Relaxed structures: Eu on CdS(000-1)

The contact is strained to fit the semiconductor's face, in one or more orientations, and the learned potential PET-MAD chose the terminations. DFT then relaxed each cell, with the semiconductor's middle held.

A periodic cell with two interfaces (Cd21Eu14S28), relaxed in r2SCAN:
63
Lattice="6.2555 3.6116 0 -6.2555 3.6116 0 -1.7294 2.8659 38.4974" pbc="T T T"
Cd -4.17 4.816 1.277
Cd 0 4.816 1.277
Cd 4.17 4.816 1.277
S -2.085 3.612 2.111
S 2.085 3.612 2.111
S 0 7.223 2.111
Cd -2.085 3.612 4.666
Cd 2.085 3.612 4.666
Cd 0 7.223 4.666
S -4.17 4.816 5.5
S 0 4.816 5.5
S 4.17 4.816 5.5
Cd -4.131 4.747 8.04
Cd 4.186 4.767 8.02
Cd -0.011 4.868 8.041
S -2.037 3.538 9.027
S 2.075 3.587 8.957
S 0.004 7.232 9.037
Eu 0.038 2.368 10.739
Cd 3.281 3.047 11.415
Cd -3.565 3.712 11.591
S 4.75 4.986 12.797
Eu -0.243 6.107 12.898
S 1.086 3.646 13.072
Cd -3.198 5.237 14.034
Eu 2.678 5.487 14.506
Eu 0.137 2.045 15.402
S 0.256 6.379 15.739
S 3.999 5.505 16.953
Eu -2.193 6.228 17.238
S 1.342 2.687 18.027
Eu 1.459 5.587 18.2
Eu -1.1 2.753 19.401
Eu -4.182 5.018 20.587
Eu 2.733 4.733 21.776
S 0.254 3.261 21.992
Eu -0.617 5.988 22.194
S 1.889 7.15 22.993
S -2.392 7.09 24.063
Eu -5.069 5.94 24.765
Eu 3.281 6.076 25.196
S 1.113 4.828 26.406
S -3.617 4.614 26.821
Eu -1.354 6.278 26.789
S -0.976 9.074 27.104
Cd -5.114 6.468 28.233
Eu 2.777 5.966 28.734
Cd -2.963 6.654 30.065
S 0.685 4.515 30.393
S -4.204 4.404 30.538
Cd -0.288 6.933 30.72
Cd -3.815 4.07 32.997
Cd 0.356 4.07 32.997
Cd -1.729 7.681 32.997
S -1.729 2.866 33.831
S -3.815 6.477 33.831
S 0.356 6.477 33.831
Cd -1.729 2.866 36.386
Cd -3.815 6.477 36.386
Cd 0.356 6.477 36.386
S -3.815 4.07 37.22
S 0.356 4.07 37.22
S -1.729 7.681 37.22

A periodic cell with two interfaces (Cd35Eu29S43), relaxed in r2SCAN:
107
Lattice="6.2555 3.6116 0 -8.3407 7.2232 0 0.4842 -3.2042 40.8011" pbc="T T T"
Cd 2.085 1.204 1.277
Cd -4.17 4.815 1.277
Cd 0 4.815 1.277
Cd 4.17 4.815 1.277
Cd -2.085 8.427 1.277
S 0 0 2.111
S -2.085 3.612 2.111
S 2.085 3.612 2.111
S -4.17 7.223 2.111
S 0 7.223 2.111
Cd 0 0 4.666
Cd -2.085 3.612 4.666
Cd 2.085 3.612 4.666
Cd -4.17 7.223 4.666
Cd 0 7.223 4.666
S 2.085 1.204 5.5
S -4.17 4.816 5.5
S 0 4.816 5.5
S 4.17 4.816 5.5
S -2.085 8.427 5.5
Cd 2.087 1.18 8.044
Cd 4.211 4.704 8.014
Cd -0.046 4.88 8.009
Cd -4.183 4.83 8.068
Cd -2.016 8.433 8.093
S -4.153 7.254 8.908
S -2.052 3.51 8.964
S 2.03 3.634 8.998
S 0.018 0.016 9.094
S 0.045 7.198 9.064
Eu 2.177 6.036 10.786
Eu 0.06 2.49 10.923
Cd -4.193 7.656 11.489
Cd 6.006 2.633 11.88
S -3.783 5.011 12.259
S 1.735 0.759 12.613
S -2.032 1.356 12.645
S 0.58 4.601 12.885
Eu -1.557 6.449 13.275
Eu 3.458 2.589 14.258
Eu -4.046 3.011 14.282
Cd -5.219 6.067 14.334
Eu -0.3 2.341 14.712
Cd -3.089 7.49 15.996
S -2.234 3.56 16.397
S -1.324 0.179 16.521
Cd -0.307 6.893 16.572
S 1.734 2.236 16.689
Eu -7.01 6.534 16.894
Eu 2.349 4.945 17.437
Eu -3.752 5.151 18.16
Eu 4.052 1.937 18.57
Eu -0.541 2.368 18.61
Eu -0.51 6.746 19.963
Eu 2 -0.24 20.835
Eu 2.167 3.973 21.274
Eu -3.415 4.476 21.923
Eu 5.098 1.353 22.583
Eu -0.664 1.648 23.178
Eu -0.197 5.877 23.894
Eu -6.125 6.301 24.622
S -0.647 -0.647 24.993
Eu 2.774 3.255 25.375
Eu -3.117 3.656 26.111
S -6.013 3.873 26.255
Eu -2.715 7.703 26.584
S 2.698 0.795 26.934
Eu -0.222 1.034 27.36
S -3.107 1.3 27.819
Eu 0.229 5.194 28.108
S -2.68 5.384 28.432
Eu -5.618 5.585 28.638
S -0.177 -1.437 28.757
Eu 3.113 2.389 29.361
S 0.227 2.784 29.743
Eu -2.704 3.082 30.381
S -5.641 3.244 30.381
Eu -2.296 7.274 30.815
S 3.162 -0.047 30.885
Cd -0.327 0.292 30.881
Eu 0.554 4.462 32.174
Cd -5.043 5.063 32.592
Cd 3.972 2.976 32.665
S -2.165 5.173 32.671
Cd 1.794 1.355 32.77
S -3.209 1.841 32.872
Cd 0.444 -1.126 33.344
Cd -3.686 1.611 35.301
Cd 0.484 1.611 35.301
Cd 4.655 1.611 35.301
Cd -5.771 5.223 35.301
Cd -1.601 5.223 35.301
S -1.601 0.407 36.135
S 2.569 0.407 36.135
S -3.686 4.019 36.135
S 0.484 4.019 36.135
S -1.601 7.631 36.135
Cd -1.601 0.407 38.69
Cd 2.569 0.407 38.69
Cd -3.686 4.019 38.69
Cd 0.484 4.019 38.69
Cd -1.601 7.631 38.69
S -3.686 1.611 39.524
S 0.484 1.611 39.524
S 4.655 1.611 39.524
S -5.771 5.223 39.524
S -1.601 5.223 39.524
